Relaxed structures from a DFT study of a regular O atom near the interface of amorphous Al2O3 on amorphous InGa3Zn2O8

They can include metastable forms and reference structures, such as a clean host or a free molecule. Learned potentials proposed many of the starting structures, and made any amorphous part.

A reaction's end (Al52Ga30HIn10O158Zn20, charge +1), relaxed in r2SCAN:
271
Lattice="11 0 0 0 11 0 0 0 25.3497" pbc="T T T"
Ga 8.351 3.901 0.232
O 7.859 9.381 0.218
O 0.265 9.901 0.281
In 2.499 3.905 0.448
Zn 7.555 0.332 0.722
Zn 3.588 0.673 0.684
O 5.591 7.196 0.713
Ga 9.572 9.087 0.928
Ga 5.53 5.239 0.967
Ga 3.424 7.344 1.008
O 5.78 3.195 1.216
O 3.672 5.471 1.164
O 8.935 5.461 1.156
In 10.97 6.186 1.248
O 1.5 7.724 1.194
O 8.968 2.818 1.615
O 2.978 2.285 1.676
Zn 10.912 2.862 1.7
O 3.281 10.092 1.723
O 0.347 0.981 1.766
Zn 1.428 9.7 1.899
O 8.967 10.55 2.14
O 6.26 0.347 2.188
O 0.783 4.455 2.318
O 9.851 7.791 2.322
Ga 6.028 2.092 2.624
O 5.998 5.514 2.802
Zn 8.284 6.401 2.764
O 3.917 7.817 2.786
O 7.243 7.998 3.105
Ga 10.274 0.372 3.161
Zn 8.677 3.677 3.275
Ga 5.607 7.288 3.345
Ga 3.84 9.852 3.446
Ga 2.812 2.003 3.455
In 7.273 10.011 3.481
O 0.362 9.824 3.595
O 4.634 2.539 3.866
O 7.268 2.451 3.949
Zn 4.763 4.572 3.899
O 0.934 6.707 3.866
Ga 10.695 8.063 3.957
O 2.857 0.335 4.127
Ga 1.254 4.804 4.073
O 10.001 1.855 4.281
O 8.715 5.239 4.306
Zn 2.777 7.129 4.326
O 5.402 9.761 4.408
O 1.742 2.937 4.579
O 3.096 5.202 4.676
O 8.653 10.679 4.936
O 2.929 8.905 5.043
Zn 1.583 10.342 5.112
Ga 8.306 1.523 5.214
O 5.14 7.218 5.17
Ga 5.481 2.448 5.56
O 5.898 4.257 5.62
O 10.039 8 5.641
O 0.518 4.69 5.826
Zn 10.709 2.896 5.854
Ga 4.59 8.847 5.98
O 6.644 1.141 6.109
In 7.815 4.981 6.21
Zn 4.805 5.845 6.408
O 8.757 2.854 6.515
In 2.445 3.86 6.515
Zn 10.751 6.325 6.59
O 4.041 2.422 6.738
In 9.135 9.58 6.701
O 0.557 10.3 6.69
O 4.518 10.441 7.012
O 7.098 9.172 7.222
O 0.965 2.44 7.439
Ga 6.299 10.81 7.371
O 9.203 5.718 7.492
O 1.362 7.04 7.451
O 6.325 5.994 7.642
Zn 1.56 0.577 7.724
Ga 0.871 8.732 7.742
O 3.648 5.071 7.751
O 4.221 8.037 7.791
O 8.88 0.253 8.102
O 10.134 8.801 8.447
Ga 4.442 1.918 8.453
In 8.042 2.212 8.498
O 6.122 1.157 8.697
Zn 2.891 6.69 8.693
Ga 3.865 9.765 8.696
In 6.2 7.815 8.757
O 3.139 0.752 8.92
Ga 5.455 4.821 8.934
O 2.027 9.534 8.883
O 7.132 3.988 9.113
Ga 0.376 2.721 9.192
Zn 8.779 5.13 9.256
O 9.672 3.228 9.572
O 4.506 3.29 9.674
O 5.489 9.678 9.651
O 0.238 0.889 9.769
Ga 9.582 10.94 9.816
O 1.601 3.936 9.855
O 4.873 6.304 9.936
Ga 9.534 7.869 9.893
O 7.808 7.27 9.956
Zn 1.885 0.042 10.35
O 10.098 6.204 10.397
Zn 6.296 0.23 10.553
O 8.195 1.016 10.571
O 2.146 6.9 10.64
Ga 3.087 3.334 10.828
O 9.794 9.447 10.962
In 0.767 5.363 11.232
O 2.985 9.822 11.294
O 2.456 1.773 11.592
In 9.204 2.592 11.666
Zn 7.857 6.288 11.714
Ga 4.419 6.406 11.713
Ga 2.193 8.308 11.866
O 5.297 1.032 12.029
O 3.518 4.699 12.028
O 0.099 3.438 12.199
O 8.297 4.457 12.162
O 6.082 6.853 12.413
Zn 3.639 0.196 12.502
O 10.217 0.942 12.751
Ga 0.987 1.518 12.761
Ga 9.862 9.071 12.804
O 3.533 7.54 12.94
O 8.513 7.804 12.945
O 0.63 8.318 12.969
O 0.67 5.633 13.322
Ga 6.171 1.865 13.36
O 1.946 0.042 13.492
Ga 6.762 8.218 13.505
O 8.013 2.076 13.59
O 6.056 3.679 13.66
Zn 4.24 4.232 13.7
O 6.578 10.021 13.735
Al 7.861 4.114 13.829
Al 0.203 4.065 13.975
O 1.055 2.499 14.305
Al 0.73 7.081 14.272
Ga 9.196 0.768 14.429
O 9.671 9.94 14.422
O 9.547 4.008 14.671
O 7.523 5.629 14.787
Al 3.805 7.593 14.752
O 4.24 5.769 14.975
O 5.514 1.353 15.073
O 5.806 7.649 15.086
O 3.443 9.365 15.106
Al 2.053 10.51 15.141
H 10.967 1.927 15.219
O 2.156 6.937 15.24
Al 6.403 10.802 15.277
O 3.462 3.445 15.408
O 10.376 7.262 15.361
Al 5.909 5.844 15.622
O 1.072 4.371 15.729
O 10.203 1.751 15.835
Al 2.639 5.29 15.82
Al 8.804 6.484 15.751
O 7.977 0.313 15.899
Al 1.91 2.668 15.857
Al 9.989 8.983 15.962
O 0.708 9.701 16.03
O 2.395 0.983 16.068
O 8.313 8.198 16.128
Al 4.916 2.69 16.153
Al 9.607 3.474 16.428
O 5.837 4.178 16.46
O 5.765 9.802 16.539
Al 6.641 8.235 16.775
Al 4.107 9.362 16.775
O 7.995 2.833 17.012
O 8.972 5.146 16.954
O 4.143 7.655 17.043
O 6.72 6.391 17.202
Al 7.292 4.452 17.426
Al 7.982 1.138 17.479
O 2.708 5.339 17.582
O 4.416 1.976 17.655
O 1.669 2.64 17.73
O 2.944 10.199 17.666
Al 1.197 9.637 17.771
Al 2.786 1.021 17.935
O 10.358 3.424 18.109
O 10.287 9.127 18.101
Al 2.97 7.007 18.171
O 1.486 7.958 18.21
Al 1.351 4.382 18.342
O 6.584 0.579 18.368
O 9.436 0.805 18.447
Al 10.993 1.811 18.546
O 0.203 5.708 18.526
O 6.951 8.556 18.502
O 0.994 0.261 18.556
Al 9.546 5.056 18.941
Al 10.853 7.426 18.937
Al 7.339 6.854 18.971
O 7.582 4.8 19.125
O 9.095 6.865 19.065
Al 5.227 1.562 19.228
Al 9.541 10.251 19.345
Al 6.452 10.046 19.461
O 4.777 9.36 19.635
O 3.481 0.959 19.668
O 3.536 6.812 19.803
O 6.052 2.913 20.143
O 1.978 4.276 20.073
O 6.037 6.456 20.114
O 0.567 1.934 20.232
O 8.063 10.134 20.249
Al 1.083 0.175 20.475
Al 6.218 4.708 20.557
Al 4.981 7.85 20.644
O 2.187 9.762 20.58
O 5.772 0.465 20.654
O 9.89 4.694 20.656
O 0.295 7.482 20.653
Al 3.87 10.488 20.691
O 10.543 10.339 20.758
Al 3.032 5.516 20.861
Al 1.393 3.054 21.255
O 4.452 4.602 21.401
Al 6.655 1.816 21.506
Al 0.135 5.832 21.549
Al 1.815 8.169 21.538
O 6.344 8.656 21.543
O 3.675 8.23 21.892
Al 7.707 9.61 21.91
O 8.338 2.359 21.971
O 7.271 4.889 22.042
O 1.887 6.265 21.961
Al 8.958 4.226 22.141
O 1.091 0.437 22.264
O 2.766 2.465 22.258
O 0.493 3.999 22.402
O 3.987 10.946 22.497
Al 10.714 10.201 22.592
Al 4.209 3.402 22.685
O 9.84 6.045 22.745
O 9.191 9.072 22.719
O 7.188 0.132 22.858
O 5.701 2.471 22.859
O 0.902 8.849 23.032
Al 2.558 0.84 23.057
O 5.077 6.407 23.395
Al 8.535 1.396 23.477
Al 6.647 5.776 23.455
Al 9.316 7.483 23.549
Al 4.277 7.921 23.496
Al 5.453 10.822 23.535
O 10.028 0.493 23.876
O 9.316 3.767 23.942
O 7.644 7.129 24.038
Al 0.082 3.969 24.084
O 5.462 9.152 24.128
O 4.091 3.498 24.441
O 2.949 8.025 24.643
O 2.142 0.554 24.706
Al 5.749 2.608 24.785
O 6.681 4.591 24.835
Al 1.12 8.396 24.784
O 5.165 0.875 24.915
O 7.577 1.934 24.88
O 0.959 5.175 25.001
O 10.337 7.703 24.984
O 0.552 2.6 25.094
Al 6.644 8.209 25.072
Al 0.436 0.756 25.245

A reaction's end (Al52Ga30HIn10O158Zn20, charge +1), relaxed in HSE06:
271
Lattice="11 0 0 0 11 0 0 0 25.3497" pbc="T T T"
Ga 8.364 3.938 0.223
O 7.866 9.37 0.211
O 0.265 9.901 0.274
In 2.521 3.906 0.42
Zn 7.535 0.31 0.704
Zn 3.576 0.682 0.674
O 5.591 7.203 0.66
Ga 5.536 5.25 0.946
Ga 9.577 9.084 0.924
Ga 3.442 7.346 0.977
O 3.682 5.477 1.115
O 8.947 5.495 1.133
O 5.79 3.192 1.203
In 10.978 6.192 1.23
O 1.512 7.72 1.165
O 8.98 2.862 1.6
O 0.335 0.993 1.739
O 2.967 2.304 1.671
Zn 10.926 2.88 1.663
O 3.276 10.117 1.74
Zn 1.432 9.692 1.885
O 8.973 10.54 2.143
O 6.278 0.352 2.196
O 0.757 4.48 2.327
O 9.874 7.796 2.319
Ga 6.046 2.097 2.616
O 3.937 7.822 2.748
O 5.988 5.531 2.775
Zn 8.298 6.411 2.761
Ga 10.281 0.384 3.135
O 7.245 8.007 3.084
Zn 8.678 3.667 3.282
Ga 5.614 7.301 3.333
Ga 3.851 9.878 3.45
Ga 2.827 2.018 3.454
In 7.285 10.011 3.477
O 0.368 9.839 3.587
O 7.28 2.439 3.945
O 4.652 2.545 3.855
Zn 4.783 4.58 3.899
O 0.947 6.729 3.875
Ga 10.707 8.078 3.956
O 2.872 0.357 4.136
Ga 1.263 4.822 4.067
O 10.001 1.833 4.289
O 8.689 5.239 4.302
Zn 2.801 7.135 4.281
O 5.416 9.746 4.391
O 1.759 2.956 4.57
O 3.105 5.21 4.657
O 2.951 8.912 5.01
O 8.621 10.667 4.962
O 5.137 7.213 5.15
Zn 1.595 10.332 5.102
Ga 8.304 1.512 5.22
Ga 5.476 2.451 5.559
O 5.906 4.254 5.615
O 10.047 8.023 5.638
O 0.527 4.699 5.812
Zn 10.697 2.916 5.862
Ga 4.599 8.841 5.962
O 6.636 1.151 6.113
In 7.814 4.969 6.205
Zn 4.814 5.851 6.413
O 8.753 2.842 6.518
In 2.446 3.867 6.497
Zn 10.757 6.336 6.592
O 4.041 2.432 6.736
In 9.124 9.57 6.714
O 0.612 10.299 6.71
O 4.531 10.428 6.997
O 7.105 9.175 7.248
Ga 6.303 10.812 7.367
O 0.963 2.479 7.451
O 9.203 5.696 7.47
O 1.342 7.054 7.49
O 6.326 5.988 7.647
Zn 1.542 0.619 7.731
O 3.636 5.069 7.733
O 4.238 8.028 7.767
Ga 0.877 8.751 7.78
O 8.88 0.255 8.109
Ga 4.439 1.913 8.446
In 8.045 2.207 8.51
O 10.13 8.812 8.457
O 6.118 1.152 8.697
Zn 2.893 6.687 8.689
Ga 3.875 9.752 8.67
In 6.198 7.806 8.763
O 3.14 0.734 8.894
Ga 5.456 4.816 8.939
O 2.061 9.482 8.936
O 7.13 3.978 9.098
Ga 0.375 2.73 9.211
Zn 8.786 5.134 9.243
O 9.669 3.221 9.585
O 5.481 9.668 9.646
O 0.252 0.881 9.741
O 4.484 3.287 9.66
Ga 9.587 10.948 9.822
O 1.591 3.934 9.896
O 4.874 6.297 9.934
O 7.813 7.237 9.943
Ga 9.527 7.871 9.901
Zn 1.912 0.034 10.347
O 10.13 6.217 10.378
Zn 6.285 0.234 10.557
O 8.206 1.025 10.574
O 2.207 6.87 10.707
Ga 3.086 3.328 10.844
O 9.772 9.446 10.97
In 0.761 5.368 11.253
O 2.964 9.822 11.352
O 2.443 1.764 11.597
In 9.202 2.6 11.683
Zn 7.8 6.29 11.729
Ga 4.359 6.413 11.703
Ga 2.192 8.305 11.914
O 3.546 4.676 12.04
O 5.305 1.03 12.053
O 0.079 3.455 12.214
O 8.277 4.457 12.175
O 6.033 6.877 12.405
Zn 3.644 0.189 12.535
O 10.226 0.958 12.764
Ga 0.996 1.509 12.791
Ga 9.839 9.05 12.811
O 8.473 7.811 12.943
O 3.517 7.53 12.988
O 0.608 8.3 12.979
O 0.681 5.626 13.338
Ga 6.179 1.855 13.387
O 1.954 0.053 13.538
Ga 6.724 8.219 13.514
O 8.017 2.067 13.593
O 6.065 3.664 13.697
Zn 4.261 4.247 13.723
Al 7.859 4.113 13.844
O 6.554 10.018 13.763
Al 0.195 4.064 13.984
O 1.059 2.512 14.315
Al 0.726 7.071 14.288
Ga 9.197 0.77 14.438
O 9.659 9.938 14.418
O 9.542 4.013 14.684
O 7.518 5.625 14.807
Al 3.795 7.586 14.801
O 4.236 5.765 15.008
O 5.514 1.35 15.095
O 5.808 7.642 15.109
O 3.443 9.362 15.136
H 10.963 1.943 15.221
Al 2.059 10.508 15.18
O 2.142 6.924 15.266
Al 6.399 10.797 15.304
O 3.459 3.447 15.428
O 10.359 7.259 15.356
Al 5.907 5.843 15.647
O 10.203 1.759 15.83
O 1.064 4.364 15.752
Al 2.633 5.278 15.838
Al 8.791 6.483 15.772
O 7.975 0.317 15.91
Al 1.906 2.672 15.872
Al 9.985 8.979 15.95
O 0.694 9.698 16.039
O 2.387 0.991 16.088
Al 4.912 2.689 16.171
O 8.318 8.199 16.151
Al 9.609 3.473 16.438
O 5.836 4.175 16.484
O 5.764 9.79 16.561
Al 6.649 8.233 16.795
Al 4.109 9.355 16.807
O 8.002 2.831 17.03
O 8.972 5.143 16.968
O 4.12 7.644 17.039
O 6.727 6.388 17.215
Al 7.296 4.446 17.436
Al 7.977 1.135 17.495
O 2.693 5.332 17.596
O 4.417 1.964 17.667
O 1.665 2.636 17.745
O 2.921 10.198 17.657
Al 1.181 9.633 17.78
Al 2.783 1.019 17.944
O 10.371 3.432 18.114
O 10.29 9.126 18.121
Al 2.949 7 18.17
O 1.478 7.958 18.223
Al 1.331 4.379 18.344
O 6.59 0.565 18.39
O 9.449 0.817 18.439
Al 0.002 1.816 18.549
O 0.197 5.714 18.538
O 6.942 8.537 18.525
O 0.988 0.259 18.566
Al 9.546 5.062 18.948
Al 7.338 6.841 18.986
Al 10.845 7.43 18.95
O 7.578 4.799 19.134
O 9.092 6.861 19.078
Al 5.233 1.537 19.232
Al 9.561 10.272 19.341
Al 6.451 10.007 19.523
O 4.744 9.362 19.593
O 3.478 0.948 19.671
O 3.541 6.803 19.793
O 6.054 2.899 20.148
O 1.973 4.282 20.075
O 6.037 6.446 20.131
O 0.574 1.936 20.234
O 8.09 10.174 20.241
Al 1.087 0.179 20.475
Al 6.216 4.695 20.561
Al 4.97 7.851 20.603
O 2.177 9.759 20.584
O 5.764 0.454 20.666
O 9.89 4.691 20.66
O 0.293 7.476 20.662
Al 3.86 10.473 20.685
O 10.551 10.344 20.761
Al 3.038 5.513 20.856
Al 1.399 3.056 21.251
O 4.451 4.588 21.398
O 6.356 8.734 21.412
Al 6.665 1.804 21.501
Al 0.144 5.824 21.546
Al 1.812 8.168 21.533
O 3.686 8.244 21.868
Al 7.728 9.634 21.89
O 8.341 2.364 21.969
O 7.272 4.881 22.042
O 1.898 6.273 21.952
Al 8.958 4.225 22.138
O 1.09 0.44 22.262
O 2.766 2.462 22.257
O 0.507 4.008 22.396
O 3.98 10.945 22.49
Al 10.719 10.205 22.586
Al 4.219 3.381 22.673
O 9.853 6.04 22.746
O 9.194 9.074 22.706
O 7.199 0.141 22.843
O 5.705 2.446 22.857
Al 2.556 0.838 23.049
O 0.902 8.851 23.026
O 5.095 6.433 23.349
Al 6.651 5.78 23.442
Al 8.542 1.409 23.474
Al 9.331 7.487 23.533
Al 4.284 7.936 23.472
Al 5.458 10.843 23.505
O 10.029 0.495 23.866
O 9.322 3.762 23.934
O 7.652 7.139 23.998
Al 0.087 3.968 24.071
O 5.493 9.16 24.067
O 4.106 3.487 24.427
O 2.964 8.048 24.626
O 2.139 0.552 24.695
Al 5.759 2.592 24.782
O 6.691 4.61 24.831
Al 1.125 8.405 24.773
O 5.169 0.863 24.909
O 7.579 1.923 24.874
O 0.966 5.155 25.005
O 10.344 7.71 24.972
Al 6.653 8.212 25.034
O 0.56 2.597 25.069
Al 0.434 0.757 25.228

A reaction's end (Al52Ga30HIn10O158Zn20, charge +1), relaxed in HSE06:
271
Lattice="11 0 0 0 11 0 0 0 25.3497" pbc="T T T"
Ga 8.37 3.951 0.237
O 7.866 9.363 0.223
O 0.275 9.897 0.277
In 2.539 3.898 0.39
Zn 7.511 0.299 0.714
Zn 3.583 0.694 0.677
O 5.611 7.183 0.695
Ga 9.58 9.086 0.929
Ga 5.545 5.236 0.957
Ga 3.44 7.328 0.985
O 3.687 5.461 1.122
O 5.792 3.191 1.205
O 8.933 5.504 1.167
In 10.969 6.193 1.246
O 1.513 7.711 1.178
O 8.982 2.876 1.613
O 0.338 1.002 1.722
O 2.969 2.321 1.677
Zn 10.934 2.891 1.658
O 3.281 10.131 1.746
Zn 1.443 9.682 1.88
O 6.273 0.374 2.22
O 8.966 10.542 2.151
O 9.87 7.805 2.333
O 0.716 4.497 2.371
Ga 6.042 2.122 2.637
O 3.928 7.824 2.749
O 5.984 5.527 2.794
Zn 8.301 6.432 2.798
Ga 10.283 0.403 3.109
O 7.236 8.02 3.11
Zn 8.68 3.714 3.282
Ga 5.605 7.303 3.321
Ga 2.825 2.065 3.464
Ga 3.858 9.914 3.452
In 7.281 10.023 3.49
O 0.365 9.857 3.571
O 4.649 2.587 3.881
Zn 4.765 4.618 3.929
O 0.94 6.755 3.911
O 7.275 2.488 3.956
Ga 10.701 8.106 3.965
O 2.891 0.402 4.132
Ga 1.244 4.851 4.099
O 10.005 1.836 4.272
O 8.683 5.261 4.345
Zn 2.796 7.164 4.299
O 5.412 9.791 4.41
O 1.75 2.981 4.599
O 3.09 5.234 4.704
O 2.943 8.953 4.999
O 8.583 10.705 4.988
O 5.107 7.247 5.145
Zn 1.591 10.381 5.056
Ga 8.303 1.553 5.205
Ga 5.456 2.51 5.594
O 10.026 8.075 5.642
O 5.889 4.309 5.657
Zn 10.73 2.902 5.837
O 0.513 4.721 5.848
Ga 4.585 8.878 5.961
O 6.638 1.236 6.165
In 7.803 4.982 6.259
Zn 4.802 5.914 6.438
O 8.788 2.862 6.501
In 2.43 3.921 6.544
Zn 10.723 6.373 6.587
In 9.076 9.605 6.725
O 0.64 10.389 6.674
O 4.027 2.483 6.785
O 4.487 10.467 6.995
O 7.048 9.229 7.208
O 1.338 7.117 7.404
Ga 6.254 10.86 7.359
O 0.953 2.482 7.459
O 9.174 5.774 7.518
Zn 1.661 0.67 7.648
O 6.301 6.091 7.681
Ga 0.894 8.82 7.694
O 3.634 5.133 7.788
O 4.202 8.064 7.785
O 8.86 0.259 8.172
In 8.014 2.192 8.449
O 10.171 8.879 8.406
Ga 4.452 1.96 8.497
O 6.104 1.153 8.736
Zn 2.816 6.758 8.683
Ga 3.854 9.797 8.683
In 6.17 7.889 8.759
O 3.143 0.777 8.916
O 7.077 3.98 8.872
Ga 5.42 4.873 8.931
O 2.04 9.537 8.899
Ga 0.314 2.705 9.211
Zn 8.794 5.045 9.24
O 9.598 3.207 9.554
O 4.472 3.335 9.708
O 5.433 9.705 9.667
O 1.513 3.953 9.836
Ga 9.589 7.987 9.85
Ga 9.557 0.009 9.899
O 0.199 0.928 9.865
O 7.8 7.695 9.985
O 4.955 6.302 10.059
Zn 1.86 0.013 10.329
O 10.008 6.287 10.397
Zn 6.281 0.22 10.61
O 2.016 6.948 10.577
O 8.181 1.035 10.677
Ga 2.996 3.343 10.793
O 9.89 9.503 11.021
In 0.713 5.405 11.198
O 2.934 9.81 11.351
O 2.398 1.751 11.529
Zn 8.014 6.542 11.512
In 9.045 2.71 11.727
O 8.04 4.647 11.759
Ga 4.481 6.219 11.824
Ga 2.236 8.246 11.878
O 3.27 4.726 12.002
O 5.298 0.983 12.11
O 10.939 3.514 12.129
Zn 3.603 0.19 12.51
O 6.193 6.437 12.627
Ga 0.999 1.561 12.787
O 3.597 7.45 12.937
Ga 9.91 9.06 12.856
O 8.544 7.799 12.973
O 0.669 8.286 13.005
O 10.188 1.164 13.058
Al 7.023 4.673 13.189
Ga 6.075 2.042 13.347
O 0.654 5.632 13.301
O 7.768 2.741 13.425
O 5.483 3.794 13.361
O 1.881 0.065 13.524
Ga 6.814 8.101 13.619
O 6.637 9.903 13.744
Zn 3.616 4.036 13.76
Al 0.252 4.04 13.88
O 1.519 2.801 14.026
H 8.886 3.4 14.272
Al 0.72 7.041 14.292
O 9.805 9.882 14.511
O 9.67 3.866 14.671
O 7.461 5.538 14.731
Ga 9.728 0.732 14.809
Al 3.767 7.476 14.796
O 4.17 5.671 15.043
O 5.587 1.397 15.058
O 5.766 7.557 15.1
O 3.427 9.284 15.067
Al 2.061 10.453 15.141
Al 6.531 10.83 15.207
O 2.115 6.828 15.278
O 10.354 7.182 15.36
O 3.31 3.421 15.628
Al 5.845 5.739 15.662
Al 8.754 6.416 15.7
O 8.125 0.42 15.823
O 0.877 4.288 15.843
Al 1.607 2.509 15.859
Al 2.556 5.169 15.93
O 2.4 0.929 16.048
O 10.712 1.842 16.022
Al 10.035 8.865 16.034
O 8.294 8.147 16.055
O 0.761 9.613 16.056
Al 4.843 2.662 16.176
O 5.896 4.069 16.446
O 5.825 9.798 16.444
Al 9.916 3.518 16.471
Al 6.634 8.187 16.73
Al 4.159 9.349 16.703
O 9.057 5.13 16.897
O 8.224 2.822 16.998
O 4.146 7.643 17.037
O 6.762 6.326 17.15
Al 7.413 4.365 17.344
Al 8.066 1.16 17.47
O 3.014 10.171 17.64
O 4.452 1.898 17.667
O 2.659 5.315 17.66
O 1.694 2.567 17.789
Al 1.278 9.6 17.775
Al 2.823 0.997 17.928
O 10.278 9.069 18.061
O 10.46 3.453 18.232
Al 2.985 6.986 18.191
O 6.658 0.557 18.321
O 1.508 7.94 18.258
O 9.494 0.761 18.435
Al 1.311 4.32 18.411
O 6.939 8.501 18.447
Al 0.061 1.766 18.497
O 1.033 0.188 18.565
O 0.217 5.705 18.592
Al 7.35 6.797 18.921
Al 9.563 5.045 18.983
Al 10.862 7.404 18.966
O 7.623 4.756 19.064
O 9.098 6.845 19.07
Al 5.271 1.512 19.224
Al 9.576 10.212 19.325
Al 6.491 10.016 19.408
O 4.831 9.325 19.649
O 3.53 0.902 19.671
O 3.576 6.779 19.812
O 6.086 2.881 20.135
O 1.986 4.239 20.112
O 6.069 6.408 20.083
O 0.599 1.879 20.222
O 8.091 10.044 20.209
Al 1.102 0.135 20.467
Al 6.247 4.671 20.536
O 5.854 0.432 20.622
Al 5.024 7.809 20.649
O 2.205 9.722 20.581
O 9.883 4.693 20.696
O 0.295 7.47 20.681
O 10.562 10.299 20.747
Al 3.885 10.428 20.684
Al 3.052 5.482 20.862
Al 1.397 3.003 21.264
O 4.477 4.566 21.394
Al 6.691 1.788 21.495
Al 1.831 8.139 21.542
Al 0.152 5.811 21.559
O 6.377 8.581 21.571
O 3.699 8.218 21.883
Al 7.724 9.567 21.885
O 8.359 2.34 21.988
O 7.282 4.867 22.037
O 1.908 6.247 21.953
Al 8.964 4.203 22.163
O 1.11 0.395 22.256
O 2.781 2.428 22.258
O 0.51 3.971 22.404
O 4.021 10.926 22.477
Al 10.73 10.171 22.581
Al 4.237 3.351 22.66
O 9.207 9.053 22.711
O 7.214 0.096 22.839
O 5.723 2.418 22.848
O 9.886 6.027 22.783
Al 2.579 0.802 23.039
O 0.916 8.826 23.035
Al 6.658 5.769 23.44
O 5.093 6.405 23.389
Al 8.541 1.356 23.477
Al 9.338 7.472 23.549
Al 4.3 7.921 23.487
Al 5.479 10.816 23.521
O 10.048 0.474 23.86
O 9.326 3.772 23.957
O 7.665 7.113 24.026
Al 0.09 3.971 24.078
O 5.481 9.149 24.124
O 4.124 3.47 24.414
O 2.969 8.027 24.638
O 2.156 0.545 24.689
Al 5.78 2.583 24.778
O 6.699 4.589 24.83
Al 1.131 8.39 24.782
O 5.182 0.854 24.915
O 7.59 1.895 24.875
O 0.969 5.151 25.025
O 10.346 7.706 24.991
O 0.575 2.596 25.068
Al 6.661 8.191 25.053
Al 0.447 0.753 25.216
